Relaxed crystal structures

CaHf3O7 (Cmcm), relaxed in HSE06:
{"group": "Cmcm", "cell": {"a": 7.347, "b": 10.347, "c": 7.171}, "sites": [["Ca", "4a", 0, 0, 0], ["Hf", "4b", 0, 0.5, 0], ["Hf", "8g", 0.2316, 0.2633, 0.25], ["O", "4c", 0, 0.1558, 0.25], ["O", "4c", 0, 0.4071, 0.25], ["O", "4c", 0, 0.8456, 0.25], ["O", "16h", 0.2035, 0.3664, 0.5394]]}

BaSi3O7 (P21), relaxed in HSE06:
{"group": "P2_1", "cell": {"a": 7.131, "b": 4.766, "c": 10.266, "beta": 105.67}, "sites": [["Ba", "2a", 0.7701, 0.912, 0.5588], ["Si", "2a", 0.8827, 0.3706, 0.0194], ["Si", "2a", 0.7291, 0.3664, 0.2724], ["Si", "2a", 0.464, 0.8646, 0.2347], ["O", "2a", 0.9344, 0.0457, 0.0024], ["O", "2a", 0.8684, 0.4272, 0.1717], ["O", "2a", 0.3167, 0.9522, 0.0902], ["O", "2a", 0.6695, 1.0345, 0.2551], ["O", "2a", 0.5232, 0.5351, 0.2244], ["O", "2a", 0.8512, 0.4304, 0.4229], ["O", "2a", 0.3832, 0.9114, 0.363]]}

SrSi3O7 (P21), relaxed in HSE06:
{"group": "P2_1", "cell": {"a": 6.754, "b": 4.703, "c": 10.452, "beta": 101.1}, "sites": [["Sr", "2a", 0.7621, 0.912, 0.5341], ["Si", "2a", 0.8652, 0.3771, -0.0005], ["Si", "2a", 0.714, 0.3859, 0.267], ["Si", "2a", 0.4387, 0.8831, 0.2659], ["O", "2a", 0.9245, 0.0463, -0.0068], ["O", "2a", 0.7703, 0.4405, 0.1255], ["O", "2a", 0.2933, 0.965, 0.1299], ["O", "2a", 0.6567, 0.0478, 0.2786], ["O", "2a", 0.4971, 0.5449, 0.2677], ["O", "2a", 0.8837, 0.4736, 0.3869], ["O", "2a", 0.3527, 0.9409, 0.3945]]}

BeSi3O7 (Aem2), relaxed in HSE06:
{"group": "Aem2", "cell": {"a": 5.981, "b": 18.693, "c": 4.832}, "sites": [["Be", "4a", 0, 0, 0.727], ["Si", "4c", 0.1456, 0.25, 0.394], ["Si", "8d", 0.3492, 0.0965, 0.427], ["O", "4c", 0.085, 0.25, 0.0688], ["O", "8d", 0.2859, 0.1796, 0.4702], ["O", "8d", 0.4351, 0.0809, 0.1174], ["O", "8d", 0.1356, 0.0446, 0.4771]]}

La3TaO7 (Pnma), relaxed in HSE06:
{"group": "Pnma", "cell": {"a": 7.739, "b": 11.12, "c": 7.74}, "sites": [["La", "4c", -0.0084, 0.25, 0.7843], ["La", "8d", 0.2513, 0.4778, 0.043], ["Ta", "4c", -0.0016, 0.25, 0.2499], ["O", "8d", 0.9698, 0.3706, 0.0535], ["O", "8d", 0.0364, 0.3812, 0.411], ["O", "8d", 0.2463, 0.3819, 0.7714], ["O", "4c", 0.2537, 0.25, 0.1859]]}

BaGe3O7 (P21), relaxed in HSE06:
{"group": "P2_1", "cell": {"a": 7.361, "b": 4.808, "c": 10.692, "beta": 105.59}, "sites": [["Ba", "2a", 0.7796, 0.912, 0.5618], ["Ge", "2a", 0.8814, 0.3554, 0.0255], ["Ge", "2a", 0.7327, 0.3602, 0.2825], ["Ge", "2a", 0.4544, 0.8592, 0.2344], ["O", "2a", 0.9194, 0.0015, 0.0075], ["O", "2a", 0.8909, 0.4282, 0.1869], ["O", "2a", 0.3326, 0.9587, 0.0762], ["O", "2a", 0.6853, -0.001, 0.2708], ["O", "2a", 0.5047, 0.4993, 0.2293], ["O", "2a", 0.8577, 0.4344, 0.4374], ["O", "2a", 0.3574, 0.9181, 0.3599]]}

RaSi3O7 (P21), relaxed in HSE06:
{"group": "P2_1", "cell": {"a": 7.249, "b": 4.822, "c": 10.296, "beta": 105.86}, "sites": [["Ra", "2a", 0.7698, 0.912, 0.5633], ["Si", "2a", 0.8841, 0.3763, 0.0201], ["Si", "2a", 0.7273, 0.368, 0.2685], ["Si", "2a", 0.4675, 0.8668, 0.2294], ["O", "2a", 0.94, 0.0575, 0.0023], ["O", "2a", 0.8718, 0.4279, 0.1729], ["O", "2a", 0.3152, 0.9514, 0.0873], ["O", "2a", 0.6657, 0.042, 0.2456], ["O", "2a", 0.5285, 0.543, 0.2172], ["O", "2a", 0.8427, 0.4249, 0.4206], ["O", "2a", 0.3911, 0.9099, 0.3587]]}

BaSi3O7 (P21/c), relaxed in HSE06:
{"group": "P2_1/c", "cell": {"a": 7.13, "b": 4.767, "c": 20.497, "beta": 105.72}, "sites": [["Ba", "4e", 0.7702, 0.7443, 0.5295], ["Si", "4e", 0.8831, 0.2041, 0.2601], ["Si", "4e", 0.7301, 0.1989, 0.3864], ["Si", "4e", 0.4651, 0.6979, 0.3668], ["O", "4e", 0.9351, 0.8792, 0.2517], ["O", "4e", 0.8714, 0.2618, 0.3367], ["O", "4e", 0.3178, 0.784, 0.2942], ["O", "4e", 0.6708, 0.8672, 0.3768], ["O", "4e", 0.5245, 0.3682, 0.362], ["O", "4e", 0.8508, 0.2605, 0.4621], ["O", "4e", 0.3843, 0.7462, 0.431]]}
